Relaxed surfaces of Ti3O5 (Cmcm)

Miller indices refer to the conventional cell with roughly a = 3.8 Å, b = 9.8 Å, c = 10.0 Å. A slab's termination, or an adsorbate's site, needn't be the most stable one. Unless it was free, the lattice is the bulk crystal's, which may come from another functional.

A (023) slab (60 O and 36 Ti atoms), relaxed in r2SCAN:
96
Lattice="7.5414 0 0 1.8804 17.7454 0 0 0 22.8107" pbc="T T F"
O 1.886 6.672 7.502
O 5.656 6.672 7.502
O 3.78 0.947 7.891
O 7.551 0.947 7.891
O 1.889 3.453 7.975
O 5.659 3.453 7.975
Ti 3.775 2.788 8.297
Ti 7.546 2.788 8.297
O 3.766 8.83 8.332
O 7.536 8.83 8.332
O 1.886 14.954 8.491
O 5.657 14.954 8.491
Ti 1.88 8.21 8.561
Ti 5.651 8.21 8.561
Ti 1.888 5.326 8.724
Ti 5.658 5.326 8.724
Ti 1.888 17.083 8.717
Ti 5.659 17.083 8.717
O 3.772 16.682 8.777
O 7.543 16.682 8.777
Ti 3.768 14.496 8.94
Ti 7.539 14.496 8.94
O 3.774 4.91 9.001
O 7.544 4.91 9.001
O 3.772 12.516 9.068
O 7.543 12.516 9.068
Ti 3.764 10.649 9.38
Ti 7.535 10.649 9.38
O 1.88 10.056 9.576
O 5.65 10.056 9.576
O 1.884 7.035 9.922
O 5.655 7.035 9.922
O 3.764 2.433 10.136
O 7.534 2.433 10.136
O 1.879 17.392 10.646
O 5.65 17.392 10.646
O 3.766 14.867 10.821
O 7.537 14.867 10.821
O 1.891 4.677 10.868
O 5.662 4.677 10.868
Ti 3.779 4.171 11.011
Ti 7.55 4.171 11.011
Ti 3.764 16.755 10.951
Ti 7.535 16.755 10.951
Ti 3.768 12.973 11.086
Ti 7.539 12.973 11.086
O 3.769 10.807 11.422
O 7.539 10.807 11.422
O 1.882 12.576 11.388
O 5.653 12.576 11.388
Ti 1.883 10.411 11.725
Ti 5.654 10.411 11.725
Ti 3.762 1.467 11.8
Ti 7.533 1.467 11.8
O 1.88 0.961 11.943
O 5.65 0.961 11.943
Ti 1.887 6.628 11.86
Ti 5.658 6.628 11.86
O 1.885 8.516 11.989
O 5.656 8.516 11.989
O 3.772 5.991 12.165
O 7.543 5.991 12.165
O 3.778 3.205 12.675
O 7.548 3.205 12.675
O 3.767 16.348 12.889
O 7.538 16.348 12.889
O 3.771 13.327 13.235
O 7.542 13.327 13.235
Ti 1.887 12.735 13.431
Ti 5.658 12.735 13.431
O 1.879 10.867 13.742
O 5.65 10.867 13.742
O 3.768 0.728 13.81
O 7.538 0.728 13.81
Ti 1.883 8.887 13.871
Ti 5.654 8.887 13.871
O 1.879 6.701 14.034
O 5.649 6.701 14.034
Ti 1.883 0.312 14.087
Ti 5.654 0.312 14.087
Ti 3.763 6.3 14.094
Ti 7.534 6.3 14.094
Ti 3.771 15.173 14.249
Ti 7.541 15.173 14.249
O 3.765 8.429 14.32
O 7.536 8.429 14.32
Ti 3.766 2.85 14.513
Ti 7.537 2.85 14.513
O 1.886 14.553 14.479
O 5.656 14.553 14.479
O 1.882 2.185 14.836
O 5.653 2.185 14.836
O 3.761 4.691 14.919
O 7.532 4.691 14.919
O 3.765 16.711 15.308
O 7.536 16.711 15.308

A (023) slab with OH added as an adsorbate (1 H, 61 O and 36 Ti atoms, net moment 1.5 μB), relaxed in r2SCAN with the first 58 atoms held:
98
Lattice="7.5414 0 0 1.8804 17.7454 0 0 0 22.8107" pbc="T T F"
O 1.884 6.707 6.214
O 5.654 6.703 6.219
O 3.775 0.938 6.609
O 7.54 0.939 6.609
O 1.885 3.357 6.78
O 5.655 3.36 6.777
Ti 3.769 2.776 7.09
Ti 7.543 2.776 7.09
O 3.779 8.856 7.091
O 7.529 8.86 7.086
Ti 1.883 8.221 7.284
Ti 5.654 8.22 7.292
O 1.882 14.988 7.269
O 5.655 14.988 7.268
Ti 5.655 5.348 7.44
Ti 1.884 5.356 7.442
Ti 1.882 17.121 7.504
Ti 5.654 17.12 7.504
O 3.768 16.712 7.585
O 7.538 16.713 7.58
O 3.773 4.897 7.689
O 7.537 4.896 7.69
Ti 3.767 14.528 7.716
Ti 7.538 14.525 7.717
O 3.771 12.545 7.823
O 7.542 12.54 7.828
Ti 3.769 10.672 8.125
Ti 7.539 10.67 8.132
O 1.879 10.095 8.294
O 5.658 10.096 8.308
O 1.882 7.017 8.634
O 5.658 7.013 8.639
O 3.77 2.335 8.861
O 7.542 2.335 8.861
O 1.885 17.396 9.449
O 5.649 17.397 9.449
O 1.885 4.611 9.583
O 5.655 4.608 9.581
O 3.769 14.884 9.598
O 7.538 14.881 9.601
Ti 3.769 4.115 9.712
Ti 7.541 4.114 9.712
Ti 3.767 16.783 9.745
Ti 7.538 16.776 9.744
Ti 3.77 12.98 9.837
Ti 7.537 12.977 9.844
O 1.884 12.578 10.148
O 5.652 12.577 10.15
O 3.77 10.806 10.161
O 7.538 10.806 10.163
Ti 1.885 10.406 10.467
Ti 5.652 10.403 10.474
Ti 3.772 1.523 10.599
Ti 7.541 1.524 10.599
Ti 1.884 6.607 10.567
Ti 5.655 6.6 10.566
O 1.886 1.03 10.729
O 5.657 1.026 10.728
O 1.884 8.502 10.708
O 5.65 8.51 10.706
O 3.774 5.992 10.863
O 7.536 5.993 10.863
O 3.771 3.299 11.456
O 7.541 3.3 11.456
O 3.732 16.388 11.656
O 7.57 16.384 11.66
O 3.837 13.21 12.045
O 7.473 13.213 12.049
Ti 1.885 12.679 12.222
O 5.652 10.731 12.422
O 1.88 10.799 12.482
Ti 5.652 12.656 12.544
O 3.769 0.733 12.622
O 7.545 0.753 12.62
Ti 1.887 8.829 12.598
Ti 5.656 8.786 12.595
O 1.885 6.638 12.728
Ti 3.77 6.239 12.81
Ti 7.54 6.24 12.811
O 5.654 6.645 12.772
Ti 1.883 0.299 12.868
Ti 5.661 0.29 12.865
O 3.764 8.354 13.033
O 7.546 8.353 13.032
Ti 3.768 15.178 12.986
Ti 7.544 15.175 12.992
O 5.647 14.689 13.128
Ti 3.773 2.858 13.228
Ti 7.541 2.861 13.229
O 1.892 14.509 13.153
O 1.889 2.269 13.538
O 5.654 2.272 13.535
O 3.767 4.677 13.718
O 7.544 4.68 13.721
O 3.745 16.675 14.077
O 7.564 16.669 14.081
O 5.654 12.362 14.378
H 5.653 13.161 14.916

A (023) slab (60 O and 36 Ti atoms, net moment 2.3 μB), relaxed in r2SCAN with the first 58 atoms held:
96
Lattice="7.5414 0 0 1.8804 17.7454 0 0 0 22.8107" pbc="T T F"
O 1.884 6.707 6.214
O 5.654 6.703 6.219
O 3.775 0.938 6.609
O 7.54 0.939 6.609
O 1.885 3.357 6.78
O 5.655 3.36 6.777
Ti 3.769 2.776 7.09
Ti 7.543 2.776 7.09
O 3.779 8.856 7.091
O 7.529 8.86 7.086
Ti 1.883 8.221 7.284
Ti 5.654 8.22 7.292
O 1.882 14.988 7.269
O 5.655 14.988 7.268
Ti 5.655 5.348 7.44
Ti 1.884 5.356 7.442
Ti 1.882 17.121 7.504
Ti 5.654 17.12 7.504
O 3.768 16.712 7.585
O 7.538 16.713 7.58
O 3.773 4.897 7.689
O 7.537 4.896 7.69
Ti 3.767 14.528 7.716
Ti 7.538 14.525 7.717
O 3.771 12.545 7.823
O 7.542 12.54 7.828
Ti 3.769 10.672 8.125
Ti 7.539 10.67 8.132
O 1.879 10.095 8.294
O 5.658 10.096 8.308
O 1.882 7.017 8.634
O 5.658 7.013 8.639
O 3.77 2.335 8.861
O 7.542 2.335 8.861
O 1.885 17.396 9.449
O 5.649 17.397 9.449
O 1.885 4.611 9.583
O 5.655 4.608 9.581
O 3.769 14.884 9.598
O 7.538 14.881 9.601
Ti 3.769 4.115 9.712
Ti 7.541 4.114 9.712
Ti 3.767 16.783 9.745
Ti 7.538 16.776 9.744
Ti 3.77 12.98 9.837
Ti 7.537 12.977 9.844
O 1.884 12.578 10.148
O 5.652 12.577 10.15
O 3.77 10.806 10.161
O 7.538 10.806 10.163
Ti 1.885 10.406 10.467
Ti 5.652 10.403 10.474
Ti 3.772 1.523 10.599
Ti 7.541 1.524 10.599
Ti 1.884 6.607 10.567
Ti 5.655 6.6 10.566
O 1.886 1.03 10.729
O 5.657 1.026 10.728
O 1.883 8.501 10.712
O 5.653 8.498 10.713
O 3.776 5.984 10.866
O 7.535 5.985 10.866
O 3.773 3.299 11.453
O 7.541 3.3 11.453
O 3.766 16.369 11.675
O 7.536 16.369 11.677
O 3.765 13.245 12.02
O 7.54 13.255 12.021
Ti 1.884 12.71 12.177
Ti 5.649 12.706 12.183
O 1.88 10.844 12.485
O 5.655 10.838 12.489
O 3.769 0.75 12.627
O 7.544 0.748 12.625
Ti 1.882 8.863 12.593
Ti 5.655 8.856 12.593
O 1.884 6.674 12.729
O 5.654 6.674 12.726
Ti 3.768 6.27 12.806
Ti 7.541 6.268 12.807
Ti 1.886 0.297 12.87
Ti 5.657 0.288 12.866
O 3.77 8.394 13.043
O 7.538 8.393 13.047
Ti 3.766 15.172 13.027
Ti 7.537 15.168 13.032
Ti 3.772 2.869 13.227
Ti 7.54 2.869 13.227
O 1.892 14.514 13.208
O 5.641 14.515 13.208
O 1.885 2.278 13.535
O 5.657 2.281 13.533
O 3.766 4.704 13.702
O 7.541 4.703 13.705
O 3.766 16.678 14.095
O 7.537 16.675 14.098

A (023) slab (60 O and 36 Ti atoms, net moment 2 μB), relaxed in HSE06+D4 with the first 58 atoms held:
96
Lattice="7.5414 0 0 1.8804 17.7454 0 0 0 22.8107" pbc="T T F"
O 1.884 6.707 6.214
O 5.654 6.703 6.219
O 3.775 0.938 6.609
O 7.54 0.939 6.609
O 1.885 3.357 6.78
O 5.655 3.36 6.777
Ti 3.769 2.776 7.09
Ti 7.543 2.776 7.09
O 3.779 8.856 7.091
O 7.529 8.86 7.086
Ti 1.883 8.221 7.284
Ti 5.654 8.22 7.292
O 1.882 14.988 7.269
O 5.655 14.988 7.268
Ti 5.655 5.348 7.44
Ti 1.884 5.356 7.442
Ti 1.882 17.121 7.504
Ti 5.654 17.12 7.504
O 3.768 16.712 7.585
O 7.538 16.713 7.58
O 3.773 4.897 7.689
O 7.537 4.896 7.69
Ti 3.767 14.528 7.716
Ti 7.538 14.525 7.717
O 3.771 12.545 7.823
O 7.542 12.54 7.828
Ti 3.769 10.672 8.125
Ti 7.539 10.67 8.132
O 1.879 10.095 8.294
O 5.658 10.096 8.308
O 1.882 7.017 8.634
O 5.658 7.013 8.639
O 3.77 2.335 8.861
O 7.542 2.335 8.861
O 1.885 17.396 9.449
O 5.649 17.397 9.449
O 1.885 4.611 9.583
O 5.655 4.608 9.581
O 3.769 14.884 9.598
O 7.538 14.881 9.601
Ti 3.769 4.115 9.712
Ti 7.541 4.114 9.712
Ti 3.767 16.783 9.745
Ti 7.538 16.776 9.744
Ti 3.77 12.98 9.837
Ti 7.537 12.977 9.844
O 1.884 12.578 10.148
O 5.652 12.577 10.15
O 3.77 10.806 10.161
O 7.538 10.806 10.163
Ti 1.885 10.406 10.467
Ti 5.652 10.403 10.474
Ti 3.772 1.523 10.599
Ti 7.541 1.524 10.599
Ti 1.884 6.607 10.567
Ti 5.655 6.6 10.566
O 1.886 1.03 10.729
O 5.657 1.026 10.728
O 3.771 5.98 10.946
O 1.885 8.49 10.861
O 5.655 8.484 10.859
O 7.54 5.971 10.957
O 3.764 3.274 11.464
O 7.545 3.268 11.485
O 7.517 16.322 11.686
O 3.787 16.385 11.697
O 3.768 13.353 11.944
O 7.536 13.295 11.98
Ti 1.891 12.683 12.236
Ti 5.642 12.679 12.241
O 1.888 10.786 12.492
O 5.649 10.783 12.498
O 7.594 0.753 12.569
O 3.709 0.817 12.663
O 1.875 6.556 12.693
O 5.667 6.553 12.695
Ti 7.543 6.206 12.845
Ti 1.886 8.771 12.773
Ti 5.656 8.768 12.769
Ti 1.873 0.293 12.87
Ti 5.66 0.252 12.902
Ti 3.771 6.224 12.855
Ti 7.533 15.15 12.996
Ti 3.768 15.152 12.979
Ti 7.536 2.819 13.237
O 7.541 8.234 13.214
O 3.771 8.254 13.219
O 1.917 14.526 13.205
O 5.615 14.521 13.219
Ti 3.767 2.828 13.272
O 1.779 2.226 13.624
O 5.778 2.265 13.594
O 7.551 4.669 13.723
O 3.769 4.762 13.759
O 7.542 16.559 14.105
O 3.75 16.699 14.061

A (023) slab with OH added as an adsorbate (1 H, 61 O and 36 Ti atoms, net moment 1 μB), relaxed in HSE06+D4 with the first 58 atoms held:
98
Lattice="7.5414 0 0 1.8804 17.7454 0 0 0 22.8107" pbc="T T F"
O 1.884 6.707 6.214
O 5.654 6.703 6.219
O 3.775 0.938 6.609
O 7.54 0.939 6.609
O 1.885 3.357 6.78
O 5.655 3.36 6.777
Ti 3.769 2.776 7.09
Ti 7.543 2.776 7.09
O 3.779 8.856 7.091
O 7.529 8.86 7.086
Ti 1.883 8.221 7.284
Ti 5.654 8.22 7.292
O 1.882 14.988 7.269
O 5.655 14.988 7.268
Ti 5.655 5.348 7.44
Ti 1.884 5.356 7.442
Ti 1.882 17.121 7.504
Ti 5.654 17.12 7.504
O 3.768 16.712 7.585
O 7.538 16.713 7.58
O 3.773 4.897 7.689
O 7.537 4.896 7.69
Ti 3.767 14.528 7.716
Ti 7.538 14.525 7.717
O 3.771 12.545 7.823
O 7.542 12.54 7.828
Ti 3.769 10.672 8.125
Ti 7.539 10.67 8.132
O 1.879 10.095 8.294
O 5.658 10.096 8.308
O 1.882 7.017 8.634
O 5.658 7.013 8.639
O 3.77 2.335 8.861
O 7.542 2.335 8.861
O 1.885 17.396 9.449
O 5.649 17.397 9.449
O 1.885 4.611 9.583
O 5.655 4.608 9.581
O 3.769 14.884 9.598
O 7.538 14.881 9.601
Ti 3.769 4.115 9.712
Ti 7.541 4.114 9.712
Ti 3.767 16.783 9.745
Ti 7.538 16.776 9.744
Ti 3.77 12.98 9.837
Ti 7.537 12.977 9.844
O 1.884 12.578 10.148
O 5.652 12.577 10.15
O 3.77 10.806 10.161
O 7.538 10.806 10.163
Ti 1.885 10.406 10.467
Ti 5.652 10.403 10.474
Ti 3.772 1.523 10.599
Ti 7.541 1.524 10.599
Ti 1.884 6.607 10.567
Ti 5.655 6.6 10.566
O 1.886 1.03 10.729
O 5.657 1.026 10.728
O 7.541 5.976 10.944
O 1.889 8.49 10.865
O 5.65 8.474 10.864
O 3.769 5.969 10.954
O 3.768 3.268 11.486
O 7.54 3.272 11.461
O 7.596 16.341 11.673
O 3.715 16.402 11.685
O 3.857 13.211 12.047
O 7.449 13.191 12.082
Ti 1.892 12.646 12.253
O 5.644 10.746 12.431
O 1.893 10.763 12.488
Ti 5.648 12.649 12.535
O 3.718 0.745 12.57
O 7.603 0.823 12.667
O 1.894 6.545 12.691
O 5.644 6.533 12.698
Ti 3.77 6.2 12.842
Ti 1.884 8.754 12.779
Ti 5.653 8.759 12.774
Ti 1.894 0.312 12.863
Ti 5.656 0.265 12.889
Ti 7.54 6.219 12.852
Ti 3.771 15.186 12.962
Ti 7.549 15.17 12.972
O 1.918 14.501 13.12
O 5.62 14.681 13.099
Ti 3.78 2.826 13.238
O 3.769 8.211 13.212
O 7.54 8.237 13.214
Ti 7.549 2.836 13.277
O 1.994 2.22 13.619
O 5.537 2.26 13.584
O 3.759 4.66 13.73
O 7.55 4.755 13.763
O 7.559 16.555 14.092
O 3.764 16.692 14.052
O 5.635 12.381 14.358
H 5.635 13.183 14.884

A (023) slab (60 O and 36 Ti atoms), relaxed in r2SCAN+U:
96
Lattice="7.5208 0 0 1.875 17.9319 0 0 0 22.859" pbc="T T F"
O 5.65 6.739 7.506
O 1.871 6.753 7.512
O 3.755 1.193 7.786
O 7.49 1.016 7.86
O 1.963 3.598 8.025
O 5.549 3.586 8.035
Ti 7.579 2.857 8.242
O 3.758 8.927 8.229
O 7.522 8.937 8.219
O 1.862 15.244 8.247
O 5.626 15.231 8.236
Ti 3.777 2.892 8.379
Ti 5.643 8.35 8.543
Ti 5.621 17.378 8.536
Ti 1.876 8.358 8.552
Ti 3.756 14.762 8.704
Ti 7.494 14.77 8.712
Ti 1.867 17.315 8.666
Ti 1.883 5.48 8.765
Ti 5.636 5.46 8.757
O 3.706 16.936 8.807
O 7.542 16.939 8.819
O 7.526 4.99 9.025
O 3.751 12.69 9.048
O 7.511 12.696 9.042
O 3.758 5.117 9.095
Ti 3.762 10.815 9.231
Ti 7.52 10.819 9.226
O 1.878 10.114 9.533
O 5.641 10.11 9.529
O 1.863 7.187 9.918
O 5.658 7.184 9.907
O 3.744 2.548 10.148
O 7.512 2.589 10.178
O 3.749 14.966 10.637
O 1.874 17.538 10.569
O 5.632 17.508 10.55
O 7.516 14.981 10.652
O 1.844 4.789 10.878
O 5.687 4.791 10.884
Ti 3.765 16.856 11.014
Ti 7.507 16.868 10.998
Ti 7.519 4.211 11.11
Ti 3.758 4.332 11.125
Ti 3.754 13.073 11.125
Ti 7.515 13.079 11.115
O 3.752 10.833 11.29
O 7.512 10.843 11.282
O 1.874 12.691 11.515
O 5.637 12.693 11.515
Ti 1.869 10.502 11.724
Ti 5.633 10.503 11.722
Ti 3.747 1.327 11.776
Ti 7.519 1.408 11.8
Ti 1.892 6.724 11.909
Ti 5.642 6.724 11.888
O 1.857 0.878 11.971
O 5.654 0.883 11.959
O 1.864 8.591 12.197
O 5.648 8.593 12.189
O 7.524 6.019 12.296
O 3.771 6.07 12.32
O 3.8 3.134 12.704
O 7.52 3.235 12.674
O 3.736 16.337 12.934
O 7.547 16.403 12.948
O 7.513 13.464 13.238
O 3.749 13.408 13.279
Ti 1.859 12.771 13.592
Ti 5.639 12.774 13.591
O 3.808 0.606 13.788
O 1.863 10.872 13.768
O 5.647 10.875 13.766
O 7.468 0.752 13.897
O 5.676 6.649 14.042
Ti 1.882 0.17 14.146
Ti 5.626 0.205 14.115
O 1.837 6.649 14.058
Ti 1.883 8.826 14.147
Ti 5.628 8.824 14.138
Ti 7.516 6.255 14.231
Ti 3.748 15.225 14.337
Ti 7.517 15.239 14.324
Ti 3.756 6.204 14.35
Ti 3.758 2.764 14.502
Ti 7.516 2.781 14.585
O 3.757 8.374 14.607
O 7.515 8.353 14.615
O 1.845 14.589 14.618
O 5.656 14.6 14.603
O 1.979 2.155 14.834
O 5.544 2.114 14.882
O 7.511 4.659 15.03
O 3.766 4.497 15.088
O 3.744 16.7 15.389
O 7.508 16.808 15.354

A (023) slab with H2O added as an adsorbate (2 H, 61 O and 36 Ti atoms, net moment 2 μB), relaxed in r2SCAN+U with the first 30 atoms held:
99
Lattice="7.5208 0 0 1.875 17.9319 0 0 0 22.859" pbc="T T F"
O 1.858 6.89 6.238
O 5.63 6.773 6.276
O 3.764 1.163 6.535
O 7.519 1.005 6.621
O 5.528 3.568 6.731
O 1.979 3.523 6.756
Ti 7.507 2.879 6.988
O 3.778 8.984 7.028
O 7.479 8.999 7.008
O 1.873 15.225 7.009
O 5.637 15.214 7.002
Ti 3.739 2.891 7.112
Ti 1.864 8.371 7.295
Ti 5.638 8.356 7.314
Ti 5.634 17.377 7.271
Ti 1.874 17.319 7.402
Ti 1.874 5.496 7.479
Ti 5.607 5.452 7.507
Ti 3.768 14.758 7.468
Ti 7.504 14.758 7.479
O 3.716 16.927 7.559
O 7.552 16.931 7.576
O 7.458 4.893 7.796
O 3.797 5.074 7.866
O 3.77 12.703 7.855
O 7.5 12.708 7.856
Ti 3.76 10.809 8.048
Ti 7.498 10.816 8.044
O 5.633 10.111 8.404
O 1.867 10.174 8.355
O 5.674 7.176 8.677
O 1.834 7.294 8.706
O 3.729 2.532 8.908
O 7.526 2.56 8.936
O 1.877 17.531 9.325
O 5.645 17.516 9.298
O 3.768 14.981 9.419
O 7.501 14.983 9.426
O 1.839 4.794 9.643
O 5.663 4.734 9.668
Ti 3.774 16.857 9.726
Ti 7.512 16.858 9.739
Ti 7.518 4.233 9.84
Ti 3.733 4.33 9.832
Ti 3.759 13.075 9.866
Ti 7.501 13.076 9.88
O 3.775 10.833 10.123
O 7.488 10.829 10.131
O 1.871 12.747 10.229
O 5.63 12.658 10.314
Ti 3.77 1.328 10.488
Ti 7.528 1.418 10.524
Ti 5.645 6.694 10.589
Ti 1.853 6.789 10.622
Ti 5.63 10.412 10.576
Ti 1.873 10.478 10.605
O 1.869 0.867 10.742
O 5.658 0.867 10.749
O 7.491 6.07 10.896
O 3.77 6.144 10.974
O 5.606 8.649 10.989
O 1.873 8.609 11.285
O 7.53 3.239 11.442
O 3.778 3.127 11.474
O 3.753 16.409 11.714
O 7.512 16.404 11.723
O 3.786 13.595 11.984
O 7.474 13.583 11.999
Ti 5.626 12.851 12.347
Ti 1.872 13.01 12.257
O 5.616 10.951 12.431
O 3.764 0.529 12.513
O 1.898 11.218 12.515
O 7.523 0.631 12.633
O 1.901 6.278 12.648
O 5.582 6.35 12.681
Ti 1.898 0.187 12.839
Ti 5.63 0.184 12.85
Ti 7.483 5.917 13.011
Ti 3.777 6.04 12.976
Ti 5.611 8.552 13.053
Ti 3.769 15.274 13.111
Ti 7.496 15.27 13.117
Ti 3.763 2.709 13.232
Ti 1.805 8.268 13.299
Ti 7.52 2.695 13.362
O 1.875 14.722 13.412
O 5.629 14.65 13.454
O 1.987 2.028 13.571
O 5.535 2.021 13.582
O 7.511 7.879 13.622
O 3.7 7.794 13.729
H 2.051 10.633 13.753
O 3.763 4.415 13.864
O 7.485 4.385 14.033
O 3.785 16.859 14.125
O 7.49 16.853 14.133
O 2.07 9.946 14.56
H 2.937 9.956 14.975

A (023) slab with H2O added as an adsorbate (2 H, 61 O and 36 Ti atoms), relaxed in r2SCAN+U with the first 30 atoms held:
99
Lattice="7.5208 0 0 1.875 17.9319 0 0 0 22.859" pbc="T T F"
O 1.858 6.89 6.238
O 5.63 6.773 6.276
O 3.764 1.163 6.535
O 7.519 1.005 6.621
O 5.528 3.568 6.731
O 1.979 3.523 6.756
Ti 7.507 2.879 6.988
O 3.778 8.984 7.028
O 7.479 8.999 7.008
O 1.873 15.225 7.009
O 5.637 15.214 7.002
Ti 3.739 2.891 7.112
Ti 1.864 8.371 7.295
Ti 5.638 8.356 7.314
Ti 5.634 17.377 7.271
Ti 1.874 17.319 7.402
Ti 1.874 5.496 7.479
Ti 5.607 5.452 7.507
Ti 3.768 14.758 7.468
Ti 7.504 14.758 7.479
O 3.716 16.927 7.559
O 7.552 16.931 7.576
O 7.458 4.893 7.796
O 3.797 5.074 7.866
O 3.77 12.703 7.855
O 7.5 12.708 7.856
Ti 3.76 10.809 8.048
Ti 7.498 10.816 8.044
O 5.633 10.111 8.404
O 1.867 10.174 8.355
O 5.675 7.208 8.698
O 1.859 7.278 8.697
O 3.743 2.538 8.914
O 7.5 2.568 8.937
O 5.645 17.524 9.308
O 1.877 17.556 9.322
O 3.716 14.994 9.416
O 7.556 14.989 9.426
O 1.829 4.766 9.635
O 5.66 4.767 9.661
Ti 3.768 16.865 9.722
Ti 7.518 16.858 9.736
Ti 7.506 4.235 9.825
Ti 3.742 4.341 9.827
Ti 3.753 13.077 9.859
Ti 7.536 13.063 9.874
O 3.795 10.877 10.101
O 7.492 10.858 10.124
O 5.642 12.795 10.236
O 1.882 12.669 10.328
Ti 3.767 1.345 10.502
Ti 7.523 1.432 10.529
Ti 1.915 10.35 10.503
Ti 1.851 6.742 10.6
Ti 5.622 6.744 10.633
Ti 5.65 10.502 10.637
O 1.868 0.894 10.737
O 5.652 0.882 10.75
O 7.492 6.138 10.882
O 3.745 6.209 10.878
O 1.757 8.638 11.246
O 3.768 3.173 11.532
O 7.513 3.268 11.453
O 5.634 8.621 11.499
O 3.735 16.426 11.717
O 7.55 16.403 11.729
O 7.554 13.582 12.019
O 3.731 13.655 11.97
Ti 1.897 12.97 12.338
Ti 5.622 13.052 12.254
O 3.762 0.516 12.526
O 5.444 11.288 12.514
O 7.52 0.629 12.6
O 1.807 6.083 12.609
O 5.663 6.116 12.638
O 2.328 11.077 12.615
Ti 1.882 0.182 12.838
Ti 5.639 0.174 12.848
H 3.288 10.975 12.756
Ti 3.73 5.723 12.949
Ti 7.51 5.846 12.982
Ti 3.761 15.3 13.125
Ti 7.533 15.283 13.137
Ti 1.854 8.177 13.223
Ti 3.762 2.623 13.272
Ti 5.59 8.161 13.319
Ti 7.52 2.665 13.358
O 5.638 14.75 13.431
O 1.88 14.687 13.456
O 1.954 1.99 13.584
O 5.563 1.982 13.596
O 3.809 7.586 13.647
O 7.421 7.558 13.763
H 5.592 10.413 13.809
O 7.494 4.383 14.035
O 3.743 4.215 14.064
O 3.739 16.874 14.138
O 7.533 16.862 14.145
O 5.615 9.599 14.389

A (023) slab with H2O added as an adsorbate (2 H, 61 O and 36 Ti atoms, net moment 2 μB), relaxed in r2SCAN+U with the first 30 atoms held:
99
Lattice="7.5208 0 0 1.875 17.9319 0 0 0 22.859" pbc="T T F"
O 1.858 6.89 6.238
O 5.63 6.773 6.276
O 3.764 1.163 6.535
O 7.519 1.005 6.621
O 5.528 3.568 6.731
O 1.979 3.523 6.756
Ti 7.507 2.879 6.988
O 3.778 8.984 7.028
O 7.479 8.999 7.008
O 1.873 15.225 7.009
O 5.637 15.214 7.002
Ti 3.739 2.891 7.112
Ti 1.864 8.371 7.295
Ti 5.638 8.356 7.314
Ti 5.634 17.377 7.271
Ti 1.874 17.319 7.402
Ti 1.874 5.496 7.479
Ti 5.607 5.452 7.507
Ti 3.768 14.758 7.468
Ti 7.504 14.758 7.479
O 3.716 16.927 7.559
O 7.552 16.931 7.576
O 7.458 4.893 7.796
O 3.797 5.074 7.866
O 3.77 12.703 7.855
O 7.5 12.708 7.856
Ti 3.76 10.809 8.048
Ti 7.498 10.816 8.044
O 5.633 10.111 8.404
O 1.867 10.174 8.355
O 5.678 7.202 8.705
O 1.841 7.28 8.698
O 3.731 2.534 8.912
O 7.517 2.559 8.933
O 1.877 17.543 9.321
O 5.646 17.513 9.305
O 3.712 14.99 9.417
O 7.559 14.979 9.427
O 1.836 4.788 9.649
O 5.673 4.752 9.653
Ti 7.517 16.848 9.735
Ti 3.768 16.86 9.722
Ti 7.511 4.227 9.827
Ti 3.757 4.337 9.835
Ti 3.755 13.078 9.864
Ti 7.529 13.057 9.883
O 3.797 10.888 10.082
O 7.489 10.858 10.126
O 1.878 12.651 10.344
O 5.642 12.792 10.254
Ti 3.77 1.335 10.496
Ti 7.525 1.415 10.522
Ti 1.919 10.378 10.471
Ti 1.874 6.739 10.598
Ti 5.645 6.729 10.648
Ti 5.643 10.494 10.628
O 1.871 0.88 10.736
O 5.655 0.864 10.75
O 7.495 6.07 10.933
O 3.804 6.164 10.929
O 1.81 8.626 11.137
O 7.523 3.236 11.435
O 3.781 3.144 11.51
O 5.712 8.633 11.47
O 3.73 16.419 11.714
O 7.55 16.386 11.726
O 3.714 13.643 11.979
O 7.545 13.529 12.061
Ti 5.598 13.006 12.284
Ti 1.895 12.931 12.359
O 3.768 0.508 12.524
O 5.286 11.238 12.501
O 7.523 0.625 12.601
O 1.863 6.219 12.617
O 2.359 11.016 12.609
O 5.707 6.215 12.727
H 3.341 10.97 12.679
Ti 1.887 0.185 12.837
Ti 5.642 0.171 12.847
Ti 3.773 5.826 12.99
Ti 7.566 5.916 12.978
Ti 3.748 15.297 13.119
Ti 7.523 15.272 13.132
Ti 1.904 8.369 13.167
Ti 3.764 2.642 13.261
Ti 7.519 2.678 13.345
Ti 5.664 8.239 13.305
O 5.625 14.738 13.417
O 1.871 14.671 13.453
O 1.962 1.995 13.576
O 5.568 1.986 13.589
O 3.851 7.725 13.608
O 7.506 7.644 13.726
H 5.587 10.436 13.928
O 3.752 4.249 14.018
O 7.567 4.413 13.981
O 7.53 16.849 14.14
O 3.734 16.868 14.134
O 5.796 9.628 14.454
